Relaxed crystal structures

Si2S5 (Cmcm), relaxed in r2SCAN+rVV10:
{"group": "Cmcm", "cell": {"a": 6.091, "b": 12.646, "c": 9.309}, "sites": [["Si", "8g", 0.2251, 0.1088, 0.25], ["S", "4c", 0, 0.7117, 0.25], ["S", "8f", 0, 0.1364, 0.0775], ["S", "8g", 0.1707, 0.4466, 0.25]]}

Si2S5 (C2/c), relaxed in r2SCAN+rVV10:
{"group": "C2/c", "cell": {"a": 12.889, "b": 6.614, "c": 11.791, "beta": 133.55}, "sites": [["Si", "8f", 0.0137, 0.952, 0.3975], ["S", "4e", 0, 0.16, 0.25], ["S", "8f", 0.0673, 0.6609, 0.3713], ["S", "8f", 0.1732, 0.0316, 0.6381]]}

Si2S5 (I41/acd), relaxed in r2SCAN+rVV10:
{"group": "I4_1/acd", "origin": 1, "cell": {"a": 12.986, "c": 17.201}, "sites": [["Si", "32g", 0.0942, 0.0864, 0.0675], ["S", "16d", 0, 0, 0.1452], ["S", "32g", 0.1946, -0.013, 0.0045], ["S", "32g", 0.1759, 0.1855, 0.1466]]}

Si2S5 (P1), relaxed in r2SCAN+rVV10:
{"group": "P1", "cell": {"a": 30.1, "b": 7.758, "c": 5.854, "alpha": 90.06, "beta": 90.84, "gamma": 86.71}, "sites": [["Si", "1a", 0.0243, 0.1315, 0.0928], ["Si", "1a", 0.0241, 0.3609, 0.5921], ["Si", "1a", 0.9746, 0.8716, 0.9194], ["Si", "1a", 0.9741, 0.6428, 0.42], ["Si", "1a", 0.2249, 0.0873, 0.8448], ["Si", "1a", 0.2249, 0.3166, 0.3449], ["Si", "1a", 0.1754, 0.8275, 0.6692], ["Si", "1a", 0.1755, 0.5982, 0.1691], ["Si", "1a", 0.4256, 0.0426, 0.5975], ["Si", "1a", 0.4256, 0.2719, 0.0977], ["Si", "1a", 0.3761, 0.7828, 0.4219], ["Si", "1a", 0.3762, 0.5534, -0.0782], ["Si", "1a", 0.6271, -0.0025, 0.343], ["Si", "1a", 0.6276, 0.2276, 0.8427], ["Si", "1a", 0.5762, 0.7389, 0.172], ["Si", "1a", 0.5771, 0.5091, 0.6729], ["S", "1a", 0.0508, 0.1313, 0.4336], ["S", "1a", 0.0501, 0.3505, 0.9341], ["S", "1a", 0.9473, 0.8718, 0.58], ["S", "1a", 0.9482, 0.6541, 0.0783], ["S", "1a", 0.045, 0.8838, 0.9586], ["S", "1a", 0.0445, 0.6013, 0.4628], ["S", "1a", 0.954, 0.1187, 0.0544], ["S", "1a", 0.9538, 0.402, 0.548], ["S", "1a", 0.2511, 0.0864, 0.1863], ["S", "1a", 0.2511, 0.3059, 0.6865], ["S", "1a", 0.1492, 0.8283, 0.3278], ["S", "1a", 0.1493, 0.6089, 0.8276], ["S", "1a", 0.2458, 0.8393, 0.7122], ["S", "1a", 0.2458, 0.5553, 0.2128], ["S", "1a", 0.1546, 0.0755, 0.8018], ["S", "1a", 0.1546, 0.3596, 0.3013], ["S", "1a", 0.4519, 0.0418, -0.0611], ["S", "1a", 0.4518, 0.2612, 0.4392], ["S", "1a", 0.3499, 0.7837, 0.0805], ["S", "1a", 0.35, 0.5642, 0.5803], ["S", "1a", 0.4465, 0.7946, 0.4649], ["S", "1a", 0.4465, 0.5105, -0.0346], ["S", "1a", 0.3553, 0.0308, 0.5546], ["S", "1a", 0.3553, 0.3148, 0.054], ["S", "1a", 0.6545, -0.0009, 0.682], ["S", "1a", 0.6543, 0.2131, 0.183], ["S", "1a", 0.55, 0.7384, 0.8309], ["S", "1a", 0.5506, 0.5199, 0.3317], ["S", "1a", 0.6466, 0.7491, 0.2086], ["S", "1a", 0.6475, 0.4689, 0.7147], ["S", "1a", 0.5565, -0.012, 0.3055], ["S", "1a", 0.5571, 0.2685, 0.8033], ["S", "1a", 0.7392, 0.5018, 0.3095], ["S", "1a", 0.7623, 0.7472, 0.3178], ["S", "1a", 0.7654, 0.836, 0.9882], ["S", "1a", 0.8311, 0.813, 0.8933], ["S", "1a", 0.8398, 0.5917, 0.7018], ["S", "1a", 0.8616, 0.3878, 0.9061], ["S", "1a", 0.8078, 0.2518, 0.9922], ["S", "1a", 0.791, 0.3182, 0.3214]]}

Si2S5 (P-1), relaxed in r2SCAN+rVV10:
{"group": "P-1", "cell": {"a": 14.796, "b": 14.647, "c": 5.54, "alpha": 80.35, "beta": 90.47, "gamma": 62.4}, "sites": [["Si", "2i", 0.4469, 0.8503, 0.8007], ["Si", "2i", 0.4471, 0.8499, 0.301], ["Si", "2i", 0.1281, 0.291, 0.1003], ["Si", "2i", 0.1285, 0.2916, 0.6005], ["Si", "2i", 0.2931, 0.5766, 0.9783], ["Si", "2i", 0.2927, 0.5768, 0.4773], ["S", "2i", 0.5548, 0.8546, 0.5514], ["S", "2i", 0.3411, 0.8431, 0.5514], ["S", "2i", 0.3801, 0.9778, -0.0069], ["S", "2i", 0.5098, 0.7232, 0.1081], ["S", "2i", 0.2389, 0.2893, 0.8547], ["S", "2i", 0.0181, 0.292, 0.8464], ["S", "2i", 0.0741, 0.4186, 0.292], ["S", "2i", 0.1827, 0.164, 0.4092], ["S", "2i", 0.4111, 0.554, 0.7396], ["S", "2i", 0.1738, 0.6018, 0.7143], ["S", "2i", 0.2585, 0.7011, 0.1719], ["S", "2i", 0.3269, 0.4517, 0.2843], ["S", "2i", 0.9642, 0.1024, 0.2087], ["S", "2i", 0.1133, -0.007, 0.184], ["S", "2i", 0.8856, 1.0186, 0.1813]]}

Si2S5 (P2/c), relaxed in r2SCAN+rVV10:
{"group": "P2/n", "cell": {"a": 6.565, "b": 5.635, "c": 9.288, "beta": 88.3}, "sites": [["Si", "4g", 0.0384, -0.0284, 0.1431], ["S", "2e", 0.25, 0.191, 0.25], ["S", "4g", 0.8401, 0.2139, 0.042], ["S", "4g", 0.8941, 0.7254, 0.2927]]}

Si2S5 (P1), relaxed in r2SCAN+rVV10:
{"group": "P1", "cell": {"a": 23.361, "b": 7.683, "c": 5.872, "alpha": 89.96, "beta": 91.57, "gamma": 91.04}, "sites": [["Si", "1a", 0.0314, 0.1352, 0.09], ["Si", "1a", 0.0316, 0.3646, 0.5905], ["Si", "1a", 0.9657, 0.8608, 0.9162], ["Si", "1a", 0.9659, 0.632, 0.4162], ["Si", "1a", 0.2907, 0.1496, 0.8415], ["Si", "1a", 0.2908, 0.3786, 0.3415], ["Si", "1a", 0.2262, 0.875, 0.6633], ["Si", "1a", 0.2262, 0.6461, 0.1634], ["Si", "1a", 0.5504, 0.1638, 0.5933], ["Si", "1a", 0.5502, 0.3928, 0.0948], ["Si", "1a", 0.4856, 0.8895, 0.4158], ["Si", "1a", 0.4858, 0.6609, 0.9163], ["S", "1a", 0.0655, 0.1412, 0.4319], ["S", "1a", 0.0659, 0.3619, 0.9318], ["S", "1a", 0.9309, 0.8536, 0.5756], ["S", "1a", 0.9309, 0.6348, 0.0758], ["S", "1a", 0.0565, 0.8894, 0.9588], ["S", "1a", 0.0567, 0.6126, 0.4575], ["S", "1a", 0.9408, 0.107, 0.0461], ["S", "1a", 0.941, 0.3839, 0.5489], ["S", "1a", 0.3248, 0.1551, 0.1833], ["S", "1a", 0.3248, 0.3768, 0.6832], ["S", "1a", 0.1922, 0.8696, 0.3215], ["S", "1a", 0.1921, 0.6479, 0.8217], ["S", "1a", 0.3169, 0.9056, 0.7086], ["S", "1a", 0.3169, 0.6255, 0.2083], ["S", "1a", 0.2001, 0.1191, 0.7962], ["S", "1a", 0.2001, 0.3992, 0.2966], ["S", "1a", 0.5834, 0.1679, 0.9369], ["S", "1a", 0.5851, 0.3903, 0.4351], ["S", "1a", 0.4516, 0.884, 0.074], ["S", "1a", 0.4516, 0.6624, 0.5747], ["S", "1a", 0.5762, 0.9192, 0.4611], ["S", "1a", 0.5765, 0.6394, -0.0391], ["S", "1a", 0.4597, 0.1343, 0.5474], ["S", "1a", 0.4596, 0.4143, 0.0501], ["S", "1a", 0.7123, 0.909, 0.7866], ["S", "1a", 0.7207, 0.8793, 0.1351], ["S", "1a", 0.8048, 0.9434, 0.2146], ["S", "1a", 0.8033, 0.2047, 0.2948], ["S", "1a", 0.8013, 0.2194, 0.6435], ["S", "1a", 0.7172, 0.1729, 0.7267]]}

Si2S5 (P-1), relaxed in r2SCAN+rVV10:
{"group": "P-1", "cell": {"a": 5.537, "b": 5.959, "c": 23.438, "alpha": 93.41, "beta": 92.84, "gamma": 116.23}, "sites": [["Si", "2i", 0.0616, 0.1835, 0.3958], ["Si", "2i", 0.1821, 0.5481, 0.1863], ["Si", "2i", 0.3184, 0.4539, 0.8137], ["Si", "2i", 0.4381, 0.815, 0.6043], ["S", "2i", 0.0407, 0.5154, 0.5864], ["S", "2i", 0.0651, 0.4776, 0.745], ["S", "2i", 0.0699, 0.4259, 0.8821], ["S", "2i", 0.2837, 0.2448, 0.171], ["S", "2i", 0.3114, 0.1524, 0.4641], ["S", "2i", 0.3121, 0.2161, 0.3275], ["S", "2i", 0.3358, 0.116, 0.6222], ["S", "2i", 0.3824, 0.566, 0.0275], ["S", "2i", 0.4156, 0.064, 0.964], ["S", "2i", 0.4198, 0.1504, 0.7992]]}
